Relaxed surfaces of SrAl2O4 (Pnma)

Miller indices refer to the conventional cell with roughly a = 9.1 Å, b = 2.9 Å, c = 10.5 Å. A slab's termination, or an adsorbate's site, needn't be the most stable one. Unless it was free, the lattice is the bulk crystal's, which may come from another functional.

A (111) slab (32 Al, 64 O and 16 Sr atoms), relaxed in r2SCAN with the first 44 atoms held:
112
Lattice="9.677 0 0 0.8725 10.9566 0 0 0 26.0689" pbc="T T F"
O 4.884 1.319 11.032
Al 10.208 7.14 11.138
O 2.862 4.396 11.179
Sr 8.069 4.219 11.253
Sr 8.628 9.688 11.29
O 4.158 9.805 11.441
O 0.429 2.735 11.528
Al 6.618 6.986 11.504
O 7.264 1.852 11.946
Al 4.804 4.672 11.883
O 1.316 8.922 11.86
Sr 2.794 1.97 12.097
Sr 3.353 7.439 12.135
Al 1.214 4.518 12.249
O 8.56 7.262 12.208
Al 9.206 1.267 12.425
O 6.539 10.339 12.355
O 6.459 5.426 12.619
O 1.184 0.249 12.698
O 1.264 6.35 12.744
Al 5.616 1.222 12.82
O 5.719 7.827 13.006
O 4.831 3.13 13.063
Al 4.933 9.734 13.249
O 9.286 4.607 13.325
O 4.09 5.531 13.45
O 9.365 10.707 13.371
Al 1.343 9.69 13.644
O 4.011 0.618 13.714
Al 9.336 6.439 13.82
Sr 7.196 3.518 13.934
O 1.989 3.694 13.861
Sr 7.755 8.986 13.972
O 3.286 9.104 14.122
O 9.233 2.034 14.209
Al 5.746 6.285 14.186
O 10.121 8.221 14.541
O 6.392 1.151 14.628
Al 3.931 3.971 14.565
Sr 1.922 1.269 14.779
Sr 2.481 6.738 14.816
Al 0.341 3.816 14.931
O 7.688 6.561 14.89
O 5.666 9.638 15.037
O 2.7 0.479 7.049
Sr 4.211 3.66 7.177
O 10.002 6.801 7.221
O 1.427 9.33 7.522
Sr 7.185 0.493 7.665
Sr 2.846 7.311 7.669
O 6.093 4.752 7.777
Al 2.064 10.92 7.825
O 9.475 0.978 7.938
Sr 8.602 5.103 8.025
Al 9.703 8.301 8.016
O 8.04 9.022 8.017
O 5.31 7.349 8.277
O 2.913 5.097 8.421
Al 3.674 0.515 8.475
O 4.928 1.804 8.454
Al 6.491 8.513 8.761
O 5.715 10.217 8.924
O 0.704 3.319 8.959
Al 5.704 5.733 9.222
O 7.615 2.236 9.336
O 2.125 0.117 9.496
Al 9.427 1.897 9.495
Al 1.855 4.479 9.642
O 10.052 8.085 9.717
O 7.328 6.164 9.921
Al 5.923 2.328 9.955
O 5.602 3.966 10.402
O 6.606 8.622 10.534
O 0.606 5.429 10.561
O 9.438 0.425 10.662
O 4.916 6.305 10.805
Al 5.692 10.24 10.752
Al 2.205 10.385 11.045
Al 8.345 0.572 15.024
Al 4.857 0.716 15.317
O 5.634 4.652 15.264
O 1.111 10.532 15.407
O 3.944 2.335 15.535
O 9.943 5.527 15.507
O 4.947 6.99 15.667
O 3.222 4.792 16.147
Al 4.627 8.629 16.114
O 0.498 2.872 16.352
Al 8.695 6.477 16.426
Al 1.122 9.06 16.573
O 8.425 10.839 16.573
O 2.934 8.72 16.733
Al 4.846 5.224 16.846
O 4.834 0.739 17.145
O 9.846 7.638 17.11
Al 4.059 2.444 17.308
O 7.637 5.859 17.648
O 5.621 9.153 17.615
Al 6.875 10.441 17.594
O 5.24 3.608 17.792
Sr 1.947 5.854 18.044
O 2.51 1.935 18.052
Al 0.847 2.656 18.053
O 1.075 9.978 18.131
Al 8.486 0.037 18.244
O 4.456 6.205 18.292
Sr 7.703 3.646 18.399
Sr 3.364 10.463 18.404
O 9.122 1.627 18.547
O 0.548 4.156 18.848
Sr 6.339 7.297 18.892
O 7.849 10.477 19.02

A (111) slab (32 Al, 64 O and 16 Sr atoms), relaxed in r2SCAN with the first 43 atoms held:
112
Lattice="9.677 0 0 0.8725 10.9566 0 0 0 26.0202" pbc="T T F"
O 5.719 7.827 11.032
O 4.831 3.13 11.09
Al 4.933 9.734 11.276
O 9.286 4.607 11.351
O 9.365 10.707 11.398
O 4.09 5.531 11.477
O 4.011 0.618 11.74
Al 1.343 9.69 11.67
Al 9.336 6.439 11.846
O 1.989 3.694 11.887
Sr 7.196 3.518 11.961
Sr 7.755 8.986 11.998
O 3.286 9.104 12.149
O 9.233 2.034 12.236
Al 5.746 6.285 12.212
Al 3.931 3.971 12.591
O 10.121 8.221 12.568
O 6.392 1.151 12.655
Sr 1.922 1.269 12.805
Sr 2.481 6.738 12.843
O 7.688 6.561 12.916
Al 0.341 3.816 12.957
Al 8.334 0.565 13.133
O 5.666 9.638 13.063
O 5.587 4.724 13.327
O 1.184 10.505 13.406
Al 4.744 0.521 13.528
O 10.068 5.648 13.452
O 4.846 7.126 13.714
O 3.958 2.428 13.771
O 8.413 3.906 14.033
Al 4.061 9.033 13.957
O 8.493 10.006 14.079
O 3.218 4.83 14.158
Al 10.148 8.989 14.352
O 4.011 10.873 14.422
Al 8.463 5.738 14.528
Sr 6.324 2.817 14.642
O 1.117 2.993 14.569
Sr 6.883 8.285 14.68
O 2.413 8.403 14.831
O 8.361 1.333 14.917
Al 4.873 5.583 14.894
Sr 8.457 9.224 7.449
O 6.155 0.262 7.577
O 1.779 0.465 7.877
Al 0.244 1.146 8.087
O 8.158 6.782 8.152
O 5.708 3.478 8.398
O 6.448 8.692 8.44
Al 6.008 1.785 8.451
O 8.767 0.068 8.634
O 1.016 8.172 8.599
Sr 7.955 4.395 8.688
O 0.52 5.182 8.81
O 5.366 6.102 8.815
Al 5.956 10.312 8.844
O 9.717 2.392 9.234
Al 9.625 6.793 9.183
O 4.611 1.119 9.255
Al 2.673 10.326 9.252
O 3.02 4.55 9.443
Al 6.705 7.19 9.404
Sr 3.41 7.142 9.511
O 4.259 9.72 9.521
Sr 2.725 2.267 9.667
O 1.591 8.962 9.706
Al 4.904 4.574 9.779
O 7.078 1.804 10.023
Al 8.749 1.099 10.284
Al 1.39 4.779 10.311
O 8.507 7.305 10.492
O 6.578 10.352 10.546
O 1.225 0.192 10.698
O 6.527 5.331 10.667
O 1.268 6.484 10.838
Al 5.502 1.22 10.927
Al 3.072 3.216 15.086
O 5.568 0.498 15.286
O 9.12 7.416 15.262
Al 9.248 3.171 15.437
Sr 0.999 0.5 15.558
Sr 1.446 5.987 15.648
O 6.577 5.696 15.651
O 4.819 8.976 15.782
Al 8.387 10.782 15.899
Al 5.004 10.772 16.037
O 4.522 3.944 16.116
O 9.155 4.866 16.135
O 10.056 9.799 16.151
O 3.815 6.432 16.306
Al 3.377 8.142 16.357
O 2.813 2.036 16.483
O 7.649 9.249 16.838
O 9.824 2.464 17.048
Al 8.738 7.851 16.987
O 7.43 0.922 17.447
Al 3.892 5.039 17.407
Al 6.746 5.3 17.412
O 2.246 4.458 17.739
O 5.154 10.904 17.745
Al 1.802 2.686 17.804
Sr 5.219 2.037 17.919
O 7.444 3.695 17.936
O 7.639 6.728 17.942
O 10.171 7.455 17.916
O 3.206 8.69 17.953
Al 8.396 2.201 18.092
Sr 5.725 8.665 18.261
O 5.256 5.28 18.393
Sr 1.19 9.586 18.473
Sr 9.578 5.263 18.567

A (110) slab (32 Al, 64 O and 16 Sr atoms), relaxed in r2SCAN with the first 42 atoms held:
112
Lattice="9.677 0 0 0 10.6002 0 0 0 26.4481" pbc="T T F"
O 9.248 8.335 11.216
Al 4.744 1.128 11.321
O 4.793 9.831 11.337
O 0.312 0.156 11.45
Al 4.873 6.371 11.362
O 1.117 3.783 11.703
Sr 6.324 3.631 11.819
Sr 1.608 6.969 11.858
O 6.815 6.817 11.974
O 7.62 10.444 12.227
O 3.139 0.77 12.339
Al 3.059 4.229 12.314
Al 3.188 9.472 12.355
O 8.361 2.265 12.46
O 3.974 7.565 12.602
Al 9.146 4.172 12.707
O 9.196 6.07 12.723
Al 9.275 9.529 12.748
O 4.714 5.144 12.835
O 5.519 1.517 13.089
Sr 1.049 1.669 13.205
Sr 6.01 8.931 13.243
O 1.54 9.083 13.359
O 2.345 5.456 13.613
Al 7.461 1.071 13.7
O 7.541 4.531 13.725
Al 7.591 6.428 13.741
O 3.086 3.035 13.846
O 8.376 8.335 13.988
Al 3.871 1.128 14.093
Al 4.001 6.371 14.134
O 3.921 9.831 14.109
O 9.116 0.156 14.221
O 0.244 3.783 14.475
Sr 5.451 3.631 14.591
Sr 0.736 6.969 14.629
O 5.943 6.817 14.745
O 6.747 10.444 14.999
O 2.266 0.77 15.111
Al 2.186 4.229 15.086
Al 2.316 9.472 15.127
O 7.488 2.265 15.232
O 0.055 7.143 7.015
Sr 1.301 9.116 7.089
O 0.799 0.936 7.302
Sr 1.643 5.279 7.309
O 6.569 6.545 7.551
O 7.275 1.239 7.825
Al 8.408 6.439 7.924
O 3.608 8.173 7.933
O 3.964 5.328 8.04
Sr 6.591 4.147 8.1
Al 8.994 1.001 8.209
Al 4.868 6.816 8.239
O 9.066 4.731 8.283
O 4.707 2.706 8.501
Al 5.758 1.307 8.715
O 4.556 0.021 8.908
O 9.214 9.94 8.947
Sr 2.466 1.582 8.991
O 1.882 3.816 9.127
O 8.25 7.002 9.523
Al 3.954 9.044 9.533
Al 3.881 4.275 9.595
O 9.188 2.072 9.699
Al 0.206 3.823 9.888
O 4.989 7.599 9.913
Sr 7.036 8.999 9.971
O 5.542 5.038 10.115
Al 0.529 9.484 10.301
O 6.439 1.383 10.42
O 2.296 9.13 10.374
O 8.507 4.554 10.931
O 3.197 5.473 10.884
O 3.978 2.901 11.037
Al 8.336 1.17 11.082
Al 8.287 6.365 11.104
Al 8.449 4.235 15.344
O 3.081 7.699 15.411
Al 8.401 9.43 15.366
O 8.229 6.046 15.517
O 3.863 5.127 15.564
O 0.62 9.217 16.028
Al 6.531 1.116 16.147
O 4.763 1.471 16.074
O 1.518 5.562 16.333
Sr 0.024 1.601 16.477
O 2.07 3.001 16.535
Al 6.853 6.778 16.56
O 7.548 8.529 16.749
Al 3.105 1.556 16.915
O 8.487 3.599 16.925
Al 3.178 6.325 16.853
O 5.178 6.784 17.321
O 7.523 0.66 17.501
Sr 4.594 9.019 17.457
O 2.504 10.579 17.54
Al 1.301 9.293 17.733
O 2.352 7.894 17.947
Al 2.191 3.784 18.209
O 7.67 5.87 18.165
Al 7.742 9.599 18.239
Sr 0.468 6.453 18.348
O 3.096 5.272 18.408
O 3.451 2.428 18.516
Al 8.328 4.161 18.525
O 9.461 9.361 18.624
O 0.491 4.055 18.897
Sr 5.416 5.321 19.14
O 6.261 9.664 19.146
Sr 5.759 1.484 19.359
O 7.004 3.457 19.433

A (101) slab (32 Al, 64 O and 16 Sr atoms), relaxed in r2SCAN:
112
Lattice="5.8116 0 0 0 14.0558 0 0 0 30.1307" pbc="T T F"
Sr 5.088 13.134 7.195
O 0.714 1.07 7.948
O 3.648 1.059 7.949
O 0.709 11.535 8.124
O 3.649 11.552 8.124
Al 5.085 2.077 8.61
Al 2.182 2.185 8.554
O 0.74 3.381 8.842
O 3.629 3.371 8.831
Sr 2.177 13.334 8.841
Al 0.711 10.609 9.517
Al 3.658 10.631 9.519
O 0.724 8.76 9.771
O 3.645 8.802 9.784
Al 2.199 7.588 10.246
Al 5.073 7.591 10.25
O 3.635 6.389 10.299
O 2.183 1.701 10.394
O 5.088 1.759 10.438
Sr 5.085 4.291 10.485
O 0.733 6.383 10.491
Sr 2.191 4.249 10.596
O 2.179 10.979 10.581
O 5.095 10.981 10.641
O 0.756 13.392 10.854
O 3.608 13.386 10.853
Al 0.723 1.193 11.444
Al 3.642 1.191 11.446
Al 5.09 12.81 11.775
Al 2.181 12.828 11.915
O 2.207 7.799 12.072
O 5.066 7.797 12.076
Sr 0.734 9.734 12.281
Sr 3.632 9.763 12.269
O 2.182 0.514 12.597
O 5.088 0.483 12.565
O 0.735 2.908 12.614
O 3.63 2.903 12.615
Al 0.73 6.646 12.672
Al 3.637 6.694 12.801
O 2.189 5.511 13.016
O 5.082 5.502 13.015
O 0.737 12.162 13.041
O 3.628 12.165 13.044
Al 2.182 3.378 13.772
Al 5.089 3.401 13.751
O 2.182 10.215 14.084
O 5.089 10.211 14.077
Sr 0.719 0.226 14.461
Sr 3.646 0.224 14.463
O 0.73 7.711 14.473
O 3.636 7.691 14.483
Al 0.722 11.302 14.767
Al 3.643 11.301 14.768
O 0.731 4.01 14.921
O 3.634 4.019 14.916
O 5.087 2.02 15.148
O 2.184 2.012 15.154
Al 2.176 8.786 15.301
Al 5.096 8.784 15.302
Sr 2.172 5.807 15.606
Sr 5.099 5.805 15.608
O 2.182 12.396 15.586
O 5.088 12.375 15.596
O 0.73 9.876 15.993
O 3.636 9.871 15.985
Al 0.73 2.63 16.318
Al 3.636 2.653 16.297
O 2.19 7.922 17.025
O 5.082 7.925 17.028
O 0.736 0.529 17.054
O 3.629 0.52 17.053
Al 2.182 13.393 17.268
Al 5.089 13.44 17.397
O 2.188 3.128 17.454
O 5.083 3.123 17.455
O 0.73 5.548 17.504
O 3.636 5.517 17.472
Sr 2.187 10.323 17.8
Sr 5.084 10.352 17.788
O 0.752 12.289 17.993
O 3.611 12.287 17.997
Al 3.637 7.259 18.154
Al 0.728 7.277 18.294
Al 2.176 4.84 18.623
Al 5.095 4.838 18.625
O 2.21 6.701 19.216
O 5.062 6.695 19.215
O 0.723 9.106 19.428
Sr 3.627 1.782 19.473
O 3.639 9.108 19.488
Sr 0.733 1.74 19.584
O 0.731 4.272 19.631
O 5.085 13.704 19.579
O 3.635 4.329 19.675
Al 0.745 12.496 19.819
Al 3.619 12.499 19.823
O 2.184 13.697 19.771
O 2.173 11.284 20.285
O 5.094 11.326 20.298
Al 2.16 9.456 20.55
Al 5.107 9.477 20.552
O 5.078 2.649 21.228
O 2.189 2.66 21.238
Sr 3.642 6.752 21.228
Al 3.636 3.846 21.516
Al 0.733 3.954 21.459
O 2.169 8.535 21.945
O 5.109 8.552 21.945
O 2.17 4.972 22.12
O 5.104 4.961 22.121
Sr 0.73 6.952 22.874

A (011) slab (32 Al, 64 O and 16 Sr atoms), relaxed in r2SCAN with the first 44 atoms held:
112
Lattice="9.2305 0 0 0 10.9913 0 0 0 26.0104" pbc="T T F"
O 5.628 5.153 10.862
O 8.217 10.649 10.862
Al 5.202 0.896 11.202
Al 8.644 6.392 11.202
Sr 2.243 1.418 11.345
Sr 2.372 6.913 11.345
O 8.994 1.992 11.502
O 4.852 7.488 11.502
O 4.379 2.735 11.706
O 0.237 8.231 11.706
Sr 6.859 3.31 11.863
Sr 6.987 8.805 11.863
Al 0.586 3.831 12.006
Al 4.029 9.327 12.006
O 3.602 5.07 12.346
O 1.013 10.566 12.346
O 3.976 0.166 12.508
O 0.639 5.662 12.508
Al 8.508 0.457 12.588
Al 5.338 5.953 12.588
O 6.472 0.887 12.706
O 7.374 6.382 12.706
O 1.857 3.072 13.305
O 2.758 8.568 13.305
Al 3.893 3.502 13.423
Al 0.722 8.998 13.423
O 8.592 3.793 13.502
O 5.254 9.289 13.502
O 5.628 4.385 13.665
O 8.217 9.88 13.665
Al 5.202 0.128 14.004
Al 8.644 5.623 14.004
Sr 2.243 0.649 14.147
Sr 2.372 6.145 14.147
O 8.994 1.224 14.305
O 4.852 6.72 14.305
O 4.379 1.967 14.508
O 0.237 7.462 14.508
Sr 6.859 2.542 14.666
Sr 6.987 8.037 14.666
Al 0.586 3.063 14.809
Al 4.029 8.559 14.809
O 3.602 4.302 15.148
O 1.013 9.797 15.148
O 2.217 4.384 7.815
O 2.398 9.88 7.815
Sr 2.09 1.904 7.859
O 8.819 5.369 7.853
Sr 2.526 7.4 7.859
O 5.027 10.865 7.853
O 8.516 0.203 7.968
O 4.625 2.989 8.044
O 5.329 5.698 7.968
O 9.221 8.485 8.044
Al 3.936 4.631 8.121
Al 0.679 10.126 8.121
Sr 7.046 4.037 8.54
Sr 6.8 9.533 8.54
Al 5.126 1.408 8.633
Al 8.719 6.904 8.633
O 0.06 2.707 8.84
O 4.556 8.202 8.84
Al 0.749 4.458 9.142
Al 3.866 9.954 9.142
O 1.049 0.118 9.627
O 3.566 5.613 9.627
O 3.825 0.955 9.736
Al 8.636 1.162 9.694
O 0.79 6.45 9.736
Al 5.21 6.657 9.694
O 6.461 1.647 9.827
O 7.385 7.143 9.827
O 1.937 3.819 10.597
O 8.612 4.586 10.647
O 2.678 9.314 10.597
O 5.234 10.082 10.647
Al 3.778 4.271 10.833
Al 0.837 9.767 10.833
Al 5.452 5.184 15.177
Al 8.393 10.679 15.177
O 6.553 0.14 15.414
O 0.618 4.868 15.364
O 7.293 5.636 15.414
O 3.997 10.364 15.364
O 1.846 2.312 16.184
O 2.77 7.808 16.184
Al 4.021 2.798 16.317
O 8.441 3.004 16.274
Al 0.594 8.293 16.317
O 5.405 8.5 16.274
O 5.664 3.841 16.383
O 8.181 9.337 16.383
Al 8.482 4.997 16.869
Al 5.364 10.492 16.869
O 4.675 1.253 17.17
O 9.171 6.748 17.17
Al 0.511 2.551 17.378
Al 4.104 8.047 17.378
Sr 2.184 5.418 17.47
Sr 2.431 10.913 17.47
Al 5.294 4.824 17.889
Al 8.551 10.32 17.889
O 0.01 0.97 17.966
O 3.901 3.756 18.043
O 4.606 6.466 17.966
O 0.714 9.252 18.043
Sr 6.705 2.055 18.151
O 0.411 4.086 18.157
O 7.013 5.071 18.196
Sr 7.141 7.55 18.151
O 4.204 9.582 18.157
O 6.833 10.566 18.196

A (100) slab (32 Al, 64 O and 16 Sr atoms), relaxed in r2SCAN:
112
Lattice="5.8116 0 0 0 10.6002 0 0 0 33.9895" pbc="T T F"
Sr 3.633 6.143 7.626
Sr 2.005 1.764 7.849
O 0.751 3.72 8.348
O 3.565 3.842 8.307
O 0.769 10.301 8.491
O 3.598 0.127 8.909
Al 5.102 4.004 9.434
O 5.039 6.021 9.362
O 2.192 6.085 9.374
Al 2.142 9.489 9.443
Al 5.12 9.56 9.388
Al 2.125 4.187 9.518
O 3.643 8.368 9.664
O 0.71 8.309 9.921
O 2.147 2.229 10.297
O 5.102 2.269 10.355
Al 0.688 6.472 10.437
Al 3.651 1.114 10.593
O 0.724 4.582 10.745
Al 3.628 6.389 10.653
O 3.598 4.523 10.756
Al 0.712 1.196 10.992
O 2.122 10.476 11.003
O 5.137 10.491 10.975
O 2.221 6.871 11.919
O 5.052 6.851 11.893
Sr 0.723 8.87 12.317
Sr 3.637 8.98 12.286
Sr 5.073 3.71 12.444
Sr 2.177 3.683 12.465
O 0.724 1.56 12.829
O 3.629 1.537 12.862
O 0.727 5.189 13.686
O 3.63 5.185 13.691
Al 2.185 6.414 13.938
Al 5.081 6.409 13.957
O 2.18 9.867 14.022
O 5.085 9.872 14.022
Al 2.201 1.162 14.115
Al 5.062 1.172 14.114
O 0.725 7.602 14.445
O 3.636 7.614 14.44
O 2.179 3.071 14.936
O 5.084 3.071 14.932
O 0.727 0.806 15.313
O 3.632 0.791 15.344
Al 0.726 9.512 15.259
Al 3.633 9.497 15.259
Al 0.727 4.273 15.416
Al 3.631 4.27 15.42
O 2.18 5.495 15.708
O 5.084 5.495 15.706
O 2.178 9.119 16.526
O 5.087 9.118 16.527
Sr 0.729 7.009 16.923
Sr 3.63 7.008 16.925
Sr 2.177 1.709 17.067
Sr 5.088 1.708 17.065
O 0.727 3.819 17.463
O 3.63 3.818 17.462
O 0.726 0.195 18.282
O 3.634 0.195 18.283
O 5.085 6.091 18.646
Al 2.179 9.573 18.574
Al 5.087 9.57 18.569
Al 2.179 4.212 18.731
Al 5.084 4.197 18.731
O 2.179 6.106 18.676
O 0.727 8.371 19.053
O 3.633 8.371 19.057
O 2.181 2.301 19.544
O 5.081 2.314 19.55
Al 0.705 6.462 19.875
Al 3.655 6.472 19.876
Al 3.637 1.109 20.033
O 0.726 4.567 19.967
O 3.632 4.572 19.968
Al 0.72 1.114 20.051
O 2.179 10.489 20.304
O 5.088 10.485 20.298
O 5.088 6.837 21.128
O 2.181 6.86 21.16
Sr 0.729 8.983 21.525
Sr 3.645 9.01 21.545
Sr 2.183 3.57 21.672
Sr 5.081 3.68 21.704
O 0.684 1.571 22.07
O 3.666 1.551 22.097
O 0.784 5.175 22.987
O 3.58 5.191 23.015
Al 2.194 6.496 22.997
O 5.12 9.823 23.233
O 2.182 9.882 23.245
Al 5.09 1.089 23.336
Al 5.066 6.414 23.397
Al 2.218 1.172 23.552
O 3.616 7.569 23.634
O 0.758 7.529 23.693
O 2.196 3.009 24.069
O 5.075 3.068 24.325
Al 0.763 4.189 24.547
Al 0.78 9.487 24.472
O 3.678 0.721 24.628
O 0.713 0.785 24.616
Al 3.597 4.26 24.602
Al 3.615 9.304 24.555
O 5.119 5.427 25.081
O 2.137 5.001 25.499
O 2.155 9.02 25.642
O 5.153 9.142 25.683
Sr 0.901 7.064 26.14
Sr 5.084 0.843 26.363
